Relaxed structures: amorphous Ge44As24Se32

A learned potential made each cell by melting and quenching, and DFT then relaxed it at 0 K.

A cell of the glass, with its volume free (24 As, 44 Ge and 32 Se atoms), relaxed in r2SCAN+rVV10:
100
Lattice="13.7739 0 0 0 13.7739 0 0 0 13.7739" pbc="T T T"
As 5.356 10.062 0.118
Se 12.549 12.462 0.133
As 1.527 10.541 0.244
Ge 7.065 11.859 0.394
Ge 12.805 1.018 0.55
Se 10.237 7.512 0.792
Ge 10.88 10.141 0.943
As 4.053 5.049 1.104
As 1.202 3.71 1.343
Ge 10.795 2.243 1.355
As 13.376 5.659 1.643
Ge 3.265 7.386 1.611
Ge 3.53 10.773 1.645
Se 6.662 8.832 1.789
Se 4.008 13.098 1.786
As 6.257 5.202 2.214
As 6.246 2.702 2.403
Ge 0.394 1.658 2.484
Se 1.026 7.263 2.728
Ge 7.584 10.987 2.663
Ge 8.824 2.787 2.993
As 2.742 4.48 3.114
Se 9.85 10.682 3.132
Ge 2.518 0.551 3.208
Ge 4.006 2.436 3.551
As 3.176 9.407 3.687
Se 11.658 4.123 3.768
Se 13.324 11.021 3.887
Se 9.098 0.554 4.066
As 5.252 6.117 4.327
As 7.045 7.797 4.615
Se 11.217 7.759 4.617
Ge 13.174 2.356 4.69
Se 6.452 11.63 4.669
Ge 5.312 9.543 4.97
Ge 1.701 11.001 5.015
Ge 11.315 0.664 5.109
Se 8.466 4.187 5.161
Ge 2.255 13.321 5.422
Ge 12.142 5.735 5.47
Ge 12.04 12.05 5.649
Ge 6.18 4.519 5.916
Se 0.744 5.82 5.882
Ge 4.64 2.556 5.958
Ge 8.34 1.899 6.386
Se 9.889 10.941 6.6
Ge 10.252 8.463 6.693
As 0.433 0.432 6.845
Ge 7.886 7.592 6.966
Se 5.692 0.712 7.149
Se 10.575 1.488 7.236
Ge 4.7 9.263 7.327
As 1.173 10.204 7.265
Se 11.067 4.995 7.467
Ge 3.617 13.331 7.478
As 0.563 4.117 7.567
As 3.541 7.027 7.604
As 13.352 12.051 7.741
As 2.904 3.074 7.769
Ge 6.975 5.524 7.991
As 12.116 8.617 8.251
Se 6.856 9.254 8.348
Ge 3.293 11.001 8.334
As 1.997 0.975 8.726
Se 8.183 3.65 8.864
Ge 12.203 6.324 9.111
As 1.7 7.629 9.148
Ge 9.859 11.628 9.137
Ge 4.968 5.951 9.297
Se 7.607 12.335 9.291
As 0.674 5.416 9.733
Ge 4.335 3.62 9.785
As 11.026 13.616 9.88
Ge 10.651 9.417 10.002
Ge 6.525 2.338 10.217
Se 9.042 7.67 10.505
Ge 8.395 0.445 10.641
As 4.047 10.457 10.629
Se 0.665 11.892 10.576
As 10.591 5.907 10.977
Ge 3.109 8.227 11.073
Se 5.161 7.019 11.402
Se 2.84 3.591 11.587
Ge 12.697 13.178 11.616
Se 12.252 9.485 11.78
Se 3.979 13.652 11.81
Ge 9.632 2.821 11.975
Se 13.512 1.618 12.095
Ge 2.518 11.744 12.053
Se 7.089 3.687 12.336
Ge 11.688 7.334 12.646
Ge 7.138 0.239 12.943
Se 0.166 6.547 13.087
Se 8.925 10.681 13.071
Ge 3.225 1.776 13.242
Ge 2.114 8.218 13.347
Ge 8.105 8.234 13.325
Se 9.53 0.782 13.53
Se 10.816 4.162 13.714
Ge 5.75 2.148 13.753

A cell of the glass, with its volume free (24 As, 44 Ge and 32 Se atoms), relaxed in r2SCAN+rVV10:
100
Lattice="13.7149 0 0 0 13.7149 0 0 0 13.7149" pbc="T T T"
Se 10.499 0.25 0.118
As 7.399 9.649 0.06
Se 11.315 10.239 0.213
Ge 3.158 13.286 0.387
As 0.725 13.439 0.393
Se 6.746 1.652 0.487
Se 12.768 3.763 0.525
Se 3.844 11.052 0.882
As 6.131 11.607 1.328
Ge 6.921 3.852 1.468
Se 3.912 7.904 1.546
Ge 11.453 12.231 1.525
Se 9.266 4.177 1.601
Se 2.791 3.996 1.814
Se 13.479 8.337 1.81
As 8.847 8.581 1.818
Ge 5.962 0.339 2.278
Ge 0.132 11.821 2.408
Se 3.631 0.622 2.471
Ge 1.858 7.826 2.743
As 7.284 7.019 2.848
Ge 13.444 2.65 2.921
Ge 5.392 8.449 3.364
Se 9.76 12.336 3.39
Se 5.725 4.033 3.512
Ge 1.954 5.512 3.485
Ge 8.446 10.277 3.549
As 6.041 10.846 3.659
Ge 9.488 3.813 3.941
Se 13.48 4.868 4.037
Se 11.185 2.122 4.126
Se 11.972 9.799 4.302
As 13.604 13.488 4.292
As 6.923 0.387 4.533
As 2.199 9.495 4.503
As 10.21 6.045 4.642
Ge 7.335 2.829 4.82
Se 3.083 2.041 5.349
Ge 7.897 6.869 5.354
Ge 3.99 7.994 5.368
Ge 11.651 12.059 5.419
As 3.473 5.556 5.529
Ge 0.058 9.233 5.666
Se 8.721 9.304 5.745
Ge 4.857 0.46 5.909
Ge 1.336 12.725 6.134
Ge 12.53 2.91 6.391
As 3.738 11.982 6.455
Ge 11.385 5.256 6.62
Ge 6.629 10.615 6.613
As 13.202 7.062 6.792
As 7.178 3.39 7.177
Ge 1.664 5.921 7.158
Se 5.386 8.494 7.281
Se 0.153 10.937 7.332
Ge 2.406 2.14 7.647
Ge 10.125 13.708 7.796
Ge 6.004 1.334 7.898
Ge 5.045 4.574 7.899
Se 0.775 0.427 8.048
Se 10.547 2.468 7.979
Se 0.921 3.947 8.258
As 7.706 11.06 8.838
As 3.92 12.786 8.815
Ge 7.794 13.529 8.78
Ge 10.441 5.776 8.914
Se 9.616 8.045 8.967
Se 2.185 7.31 9.068
As 4.247 2.505 9.182
Ge 13.508 7.659 9.177
Ge 4.603 8.736 9.832
Ge 5.49 11.124 9.796
Ge 6.483 5.016 9.895
As 12.56 9.771 9.975
Se 11.221 13.146 10.02
Ge 11.837 2.016 10.202
Se 12.492 5.712 10.346
Ge 8.908 4.639 10.481
As 6.857 7.364 10.788
Ge 2.552 12.252 10.877
Ge 10.639 8.673 11.09
As 7.541 0.401 11.177
Se 2.757 9.866 11.399
Se 9.924 2.813 11.611
Se 5.498 3.79 11.724
As 5.992 12.31 11.909
As 0.243 12.443 11.91
Ge 9.571 12.899 11.861
As 4.121 0.208 11.953
Se 1.806 2.787 11.997
Ge 0.337 9.931 11.962
As 8.593 6.299 12.33
Ge 9.437 10.455 12.448
Ge 11.406 6.638 12.467
Ge 13.333 1.76 12.668
Se 1.81 6.468 12.733
Se 5.39 7.359 12.721
Ge 6.519 5.29 13.233
Ge 13.586 7.787 13.221
Ge 1.316 4.343 13.688

A cell of the glass, with its volume free (24 As, 44 Ge and 32 Se atoms), relaxed in r2SCAN+rVV10:
100
Lattice="13.6929 0 0 0 13.6929 0 0 0 13.6929" pbc="T T T"
Ge 9.053 4.54 0.111
Ge 9.472 10.246 0.252
Ge 12.324 1.179 0.827
Ge 4.953 1.52 1.174
Ge 7.212 9.262 1.193
As 13.27 9.182 1.253
Ge 11.685 11.114 1.284
Ge 4.014 12.889 1.364
Ge 5.045 4.922 1.452
Ge 1.664 3.217 1.602
As 1.945 9.927 1.621
As 0.61 5.458 1.674
As 1.636 12.351 1.651
Se 10.144 1.056 1.839
Se 4.097 7.078 1.995
Ge 7.505 4.743 2.081
Se 8.393 7.055 2.07
Se 6.944 1.3 2.501
As 0.318 1.427 2.617
As 3.852 3.15 2.686
Se 4.905 11.902 3.349
As 12.549 5.339 3.421
Se 12.278 12.09 3.45
Se 11.059 8.721 3.707
Se 8.425 11.421 3.809
As 10.311 2.102 3.924
Ge 12.715 2.924 4.085
Ge 5.86 0.204 4.29
Ge 8.587 3.976 4.276
Ge 9.049 7.605 4.349
Ge 3.925 6.686 4.352
Ge 10.614 10.854 4.604
Se 5.909 5.507 4.906
As 0.938 8.707 4.911
Se 2.382 4.97 4.971
Ge 0.409 6.282 5.175
As 10.05 5.641 5.342
Se 4.366 1.617 5.395
As 3.347 8.802 5.449
As 7.213 8.83 5.497
Ge 7.813 13.024 5.518
As 10.036 0.422 5.764
Se 1.871 12.594 5.813
Ge 13.182 0.037 6.048
Se 13.544 2.518 6.237
As 7.638 3.264 6.488
Ge 6.72 6.77 6.802
Se 5.275 10.776 6.998
As 10.748 10.915 7.083
Ge 3.899 13.608 7.113
Ge 0.328 9.374 7.237
As 9.799 2.306 7.271
Ge 8.475 10.018 7.284
As 8.664 5.377 7.41
Se 11.732 8.797 7.569
Ge 0.279 5.938 7.655
As 7.219 12.043 7.739
Ge 3.483 8.066 7.895
Ge 1.099 11.64 7.866
Se 1.903 4.329 8.385
Se 4.977 6.292 8.393
Se 13.063 13.121 8.494
Se 2.763 1.501 8.569
Se 12.044 4.951 8.782
Se 6.265 1.516 8.878
As 1.227 7.866 8.899
Ge 4.564 9.947 9.174
Ge 8.634 1.536 9.333
Se 8.365 8.703 9.274
Ge 2.741 11.55 9.752
Ge 0.181 3.946 9.963
Se 9.407 13.033 9.973
Se 7.354 4.804 10.182
Ge 3.273 0.162 10.422
Ge 6.717 9.863 10.588
As 13.067 1.798 10.808
Ge 9.331 3.483 10.79
Ge 12.452 7.17 10.77
Ge 5.685 0.535 10.977
Ge 7.474 12.319 11.264
As 1.198 10.672 11.524
Se 0.736 5.677 11.649
Ge 1.436 0.926 11.886
Se 10.724 9.92 11.864
Se 4.055 8.006 12.218
Ge 7.247 5.794 12.372
Ge 12.864 8.898 12.523
Ge 6.513 8.282 12.572
Ge 5.881 2.388 12.696
As 11.84 2.829 12.727
As 5.037 4.742 12.667
Se 8.293 2.334 12.878
Se 2.419 2.734 13.045
Se 11.255 6.676 13.043
Ge 0.767 12.586 13.042
Ge 2.98 9.958 13.064
Se 4.742 11.588 13.153
As 12.051 12.822 13.194
Ge 12.899 4.969 13.401
Se 8.26 12.351 13.545

A cell of the glass, with its volume free (24 As, 44 Ge and 32 Se atoms), relaxed in r2SCAN+rVV10:
100
Lattice="13.7159 0 0 0 13.7159 0 0 0 13.7159" pbc="T T T"
Ge 0.029 13.123 0.031
Ge 12.856 1.855 0.246
Ge 4.616 8.381 0.382
Se 3.259 11.722 0.43
As 8.32 8.701 0.573
Ge 10.392 1.705 0.909
Ge 12.792 6.078 0.995
As 13.074 9.765 1.322
Se 5.452 6.341 1.425
Ge 13.693 3.83 1.489
As 2.345 4.531 1.605
Ge 3.15 2.216 1.684
As 0.818 7.784 1.708
Se 5.519 2.511 1.844
As 8.735 10.691 1.903
As 6.532 11.705 2.275
As 5.075 9.732 2.443
Se 10.182 13.501 2.361
Se 9.493 3.316 2.649
Ge 3.116 11.274 2.731
Se 11.3 6.581 2.88
Se 0.084 13.219 2.98
Ge 0.706 10.876 3.103
Ge 11.655 9.011 3.321
Ge 5.903 7.574 3.415
Ge 2.07 0.887 3.573
Se 13.267 3.488 3.818
Ge 9.472 1.292 4.016
Se 3.86 13.105 4.042
As 9.219 9.636 4.102
As 8.141 7.386 4.417
Ge 11.116 4.474 4.502
Se 7.293 0.717 4.749
Se 4.077 6.795 4.715
As 13.421 9.688 5.041
Ge 0.963 1.987 5.608
Se 2.98 3.43 5.675
Ge 7.128 10.625 5.717
As 12.026 11.615 5.662
Se 10.98 1.353 5.853
Se 8.058 4.142 6.105
Se 0.666 6.596 6.069
As 10.708 8.168 6.569
Ge 7.153 8.263 6.587
Se 4.876 11.32 6.741
Ge 7.609 1.913 6.808
Ge 4.68 7.638 6.854
Ge 1.86 4.852 7.147
Se 1.888 13.598 7.163
Ge 8.84 11.598 7.354
Ge 13.57 12.269 7.475
Ge 9.497 0.409 7.562
Se 11.696 4.643 7.644
Ge 12.544 6.912 7.621
As 11.032 10.392 7.624
Ge 3.53 9.66 7.784
Se 5.51 2.024 7.966
Ge 9.289 4.883 8.045
Ge 8.902 7.316 8.049
Ge 1.148 10.382 8.323
Se 3.629 5.856 8.476
Ge 5.904 13.167 8.533
Se 0.709 3.605 8.829
Ge 0.101 8.353 9.236
Se 7.775 11.178 9.448
Ge 2.331 0.403 9.506
Se 10.793 1.104 9.475
Ge 12.311 12.975 9.497
As 2.821 2.792 9.756
Ge 8.182 3.708 9.969
Ge 2.304 7.321 9.987
Ge 6.96 1.483 10.09
Se 6.503 5.417 10.131
Se 4.12 8.966 10.104
Se 4.169 12.803 10.237
Ge 9.359 7.732 10.405
Se 11.348 6.422 10.803
As 1.495 11.005 10.771
Ge 9.374 10.107 10.906
As 0.517 13.301 10.961
Ge 11.543 11.216 11.067
As 13.296 9.489 11.396
Se 5.53 2.461 11.776
Ge 7.547 6.772 11.794
Se 13.19 3.082 11.86
Ge 1.885 2.972 12.026
As 9.561 3.579 12.001
Ge 6.033 8.804 12.022
As 1.527 6.478 12.211
As 7.758 10.513 12.713
As 8.717 1.424 12.896
As 3.163 4.821 12.988
Ge 10.884 6.405 13.147
Se 11.341 12.388 13.126
Se 2.54 1.095 13.341
As 2.157 8.525 13.449
As 8.67 5.299 13.502
Se 10.645 8.741 13.596
Ge 5.719 12.27 13.575
Ge 6.325 1.162 13.694

A cell of the glass, with its volume free (24 As, 44 Ge and 32 Se atoms), relaxed in r2SCAN+rVV10:
100
Lattice="13.6156 0 0 0 13.6156 0 0 0 13.6156" pbc="T T T"
Se 4.501 2.6 0.323
Ge 6.598 3.763 0.39
As 12.517 5.514 0.416
Ge 10.015 5.638 0.421
As 4.661 12.479 0.547
Se 1.053 1.887 0.607
Se 1.394 8.264 0.963
Ge 12.553 0.946 1.097
Ge 9.703 11.058 1.231
Ge 7.499 7.788 1.411
Ge 13.008 7.404 1.868
Ge 1.263 12.196 1.927
Se 7.469 10.277 2.041
Ge 6.741 0.649 2.069
Se 11.061 2.486 2.148
Ge 10.986 8.915 2.098
Se 9.26 13.423 2.166
Ge 1.022 3.333 2.491
As 12.416 4.414 2.615
As 6.791 4.792 2.552
Se 12.617 12.703 2.57
Ge 1.86 9.89 2.678
As 3.115 4.643 2.791
Ge 9.314 5.036 2.874
As 4.268 9.946 2.969
Ge 2.716 0.292 3.376
Se 9.267 7.6 3.424
Se 4.806 7.707 3.498
As 6.781 2.636 3.735
As 4.302 2.629 3.931
Se 11.893 10.159 4.178
Se 6.106 13.068 4.226
As 13.271 6.787 4.308
Se 0.809 1.848 4.415
Ge 0.42 9.112 4.472
Ge 1.845 5.605 4.749
Se 2.437 12.359 5.226
Ge 4.584 11.058 5.262
Se 9.584 0.872 5.364
Ge 3.695 7.069 5.535
Ge 10.561 8.374 5.659
As 7.544 5.234 5.909
Ge 7.903 12.831 5.877
Ge 1.616 3.507 6.16
Ge 4.129 3.37 6.268
Ge 8.904 10.419 6.298
Se 6.824 9.206 6.473
Se 11.982 12.385 6.646
Ge 5.246 5.558 6.699
Se 11.307 3.834 6.825
Ge 1.083 9.586 6.769
As 3.454 9.092 6.929
Ge 8.367 7.343 7.055
Ge 9.662 2.061 7.457
As 1.265 0.47 7.583
Ge 7.686 3.546 7.733
Se 13.045 8.097 7.693
Ge 6.645 0.17 7.802
Ge 0.413 11.777 7.775
Se 4.72 12.377 8.054
As 5.334 2.333 8.152
As 10.77 5.708 8.236
Ge 0.21 3.744 8.275
Ge 3.42 0.74 8.696
Se 9.319 10.473 8.741
Ge 10.946 12.169 8.752
Se 2.519 4.672 8.982
Ge 5.405 6.316 9.085
Se 13.534 1.527 9.256
Ge 3.961 8.35 9.282
As 7.727 7.214 9.451
As 10.052 0.74 9.603
As 8.78 4.962 9.551
Ge 13.383 8.832 9.925
As 7.88 13.218 9.88
Ge 12.544 5.409 10.04
Se 13.03 11.312 10.046
As 5.515 10.103 10.253
Ge 5.775 4.269 10.514
Ge 1.375 5.921 10.624
As 3.612 11.561 10.803
As 2.011 8.316 10.88
As 6.625 1.432 11.032
Se 11.747 7.649 11.118
Se 2.857 1.206 11.194
Se 11.817 3.545 11.391
Ge 3.74 3.511 11.79
Ge 9.571 4.233 11.936
Ge 4.796 13.509 11.91
Se 6.543 5.586 12.49
Se 5.781 9.057 12.491
As 8.807 11.61 12.46
Se 11.672 0.146 12.656
Se 2.085 4.966 12.694
Ge 8.169 2.277 12.759
As 3.15 10.734 13.072
Se 1.111 12.024 13.161
Ge 9.385 0.215 13.379
Se 9.445 7.94 13.488
Ge 6.605 11.07 13.526

A cell of the glass, with its volume free (24 As, 44 Ge and 32 Se atoms), relaxed in r2SCAN+rVV10:
100
Lattice="13.7206 0 0 0 13.7206 0 0 0 13.7206" pbc="T T T"
Se 6.124 6.162 0.086
Se 3.285 3.728 0.186
Ge 7.422 2.697 0.294
Se 2.599 0.368 0.726
As 11.117 11.437 0.707
Ge 1.705 11.868 0.713
Se 9.521 1.662 0.82
As 0.467 3.75 1.444
As 8.632 8.386 1.466
Ge 1.286 6.155 1.641
Se 4.135 8.497 1.59
Ge 13.21 12.047 1.8
Se 12.347 6.819 1.944
Ge 1.294 1.547 2.346
Ge 3.19 10.539 2.283
As 6.271 3.253 2.403
Ge 9.816 3.321 2.535
Ge 12.059 4.448 2.627
Ge 9.959 10.187 2.579
As 7.975 4.944 2.749
As 12.832 0.541 2.803
Se 4.954 12.081 2.824
As 6.752 8.294 3.036
As 8.631 12.071 3.465
Ge 7.179 1.195 3.689
As 2.383 5.786 3.783
Ge 6.594 10.683 3.86
As 13.202 10.828 3.913
Se 2.734 2.01 4.128
Ge 1.754 10.015 4.241
Ge 12.484 7.343 4.344
Se 9.608 1.867 4.473
Ge 10.523 8.918 4.663
As 0.071 13.079 4.746
Ge 1.215 7.656 4.787
As 8.388 7.649 4.871
Se 12.095 5.056 4.986
Ge 1.357 3.865 5.248
Ge 8.564 5.151 5.211
Ge 5.188 4.15 5.339
As 4.575 7.72 5.441
Se 5.899 1.717 5.805
Ge 9.692 12.325 5.777
Se 2.384 11.209 6.216
Ge 11.908 13.477 6.192
Se 6.317 10.787 6.259
Se 12.645 2.026 6.371
Ge 9.908 3.319 6.573
Ge 4.171 9.766 6.734
Se 10.465 10.224 6.664
Ge 6.766 7.878 6.823
Se 6.796 5.183 6.986
Se 3.262 4.126 7.053
Ge 3.38 6.527 7.216
Se 1.148 7.356 7.17
Ge 7.804 1.935 7.413
Se 8.258 13.189 7.642
Se 10.272 6.736 7.672
Ge 0.488 0.959 8.066
Se 12.855 12.571 8.179
Se 4.313 1.262 8.788
Ge 3.829 12.505 8.921
Ge 8.334 7.476 9.148
Ge 4.426 9.325 9.214
Se 4.374 6.911 9.341
Se 12.908 4.436 9.491
Se 10.311 1.842 9.623
Ge 11.594 7.425 9.586
Ge 10.196 13.063 9.572
Ge 6.568 1.958 9.666
Ge 12.684 2.013 9.804
As 6.724 10.127 9.75
Se 10.068 9.309 10.113
As 0.15 8.443 10.248
Se 1.812 12.965 10.407
Ge 2.442 1.728 10.508
As 5.422 3.953 10.704
Se 8.833 5.319 10.71
Ge 5.441 11.988 10.752
Ge 7.031 0.049 11.217
As 0.84 4.922 11.184
As 12.958 10.53 11.336
As 3.127 9.429 11.492
Ge 10.899 6.353 11.795
As 6.505 8.901 11.928
Ge 1.51 11.186 12.042
Se 9.085 13.008 11.95
Se 13.216 1.396 12.144
Ge 4.209 2.367 12.191
As 13.676 7.002 12.192
Ge 7.137 4.603 12.332
Ge 10.142 8.661 12.462
Ge 3.937 5.782 12.611
As 4.882 10.614 12.751
Ge 13.285 3.632 12.876
Se 11.036 4.414 13.197
Se 5.959 0.878 13.299
As 8.247 9.993 13.334
As 12.259 9.481 13.483
Ge 2.341 7.713 13.575
